Relaxed point defects in Cs2Ga2TeSe3 (P1)

Each is one defect in a periodic cell, named by the atoms that it adds and removes. Nearby atoms may have rearranged, and its site needn't be the most stable one. Unless it was free, the lattice is the bulk crystal's, which may come from another functional.

Ga in place of one Se atom (Cs12Ga13Se17Te6, charge -2, atomic moments summing to 0.4 μB), loosely relaxed in r2SCAN:
48
Lattice="-10.9743 6.7248 0.2359 -4.6372 4.3257 -11.3757 -0.8641 -13.5655 0.0252" pbc="T T T"
Te -6.234 -7.457 -10.775
Te -9.657 -0.519 -10.746
Te -12.954 6.189 -10.675
Ga -4.937 3.675 -9.949
Ga -9.275 -2.928 -9.77
Cs -5.712 -0.953 -9.766
Ga -12.49 3.747 -9.783
Cs -13.333 -0.922 -9.576
Cs -9.049 6.118 -9.582
Se -6.986 2.617 -9.189
Se -11.337 -4.004 -9.107
Se -14.5 2.63 -9.118
Se -4.485 -10.012 -7.871
Se -11.13 3.717 -7.79
Se -8.046 -2.876 -7.684
Ga -13.078 2.311 -7.054
Ga -5.72 2.662 -7.127
Cs -5.999 -6.054 -7.046
Ga -10.227 -3.769 -6.953
Cs -9.225 0.634 -7.039
Cs -12.608 7.034 -6.742
Ga -13.126 0.011 -6.066
Se -5.435 0.508 -6.063
Se -9.81 -5.905 -6.004
Te -3.477 -3.171 -5.305
Te -11.49 -2.039 -5.333
Te -6.917 3.998 -5.184
Ga -2.954 -5.605 -4.242
Ga -6.478 1.6 -4.169
Cs -3.843 -9.746 -4.025
Cs -7.294 -3.199 -3.87
Cs -10.716 3.809 -3.867
Ga -10.716 -4.702 -3.831
Se -8.525 0.559 -3.386
Se -5.182 -6.324 -3.312
Se -11.905 7.306 -3.213
Se -5.163 1.563 -2.129
Se -1.762 -5.311 -2.046
Se -9.22 -5.464 -1.69
Cs -3.151 -1.742 -1.495
Ga -3.87 -6.199 -1.315
Cs -10.8 -1.864 -1.283
Ga -7.239 0.593 -1.329
Cs -7.418 -8.51 -1.246
Ga -11.391 -6.318 -1.234
Se -6.863 -1.584 -0.405
Se -10.36 5.012 -0.301
Se -3.536 -8.356 -0.247
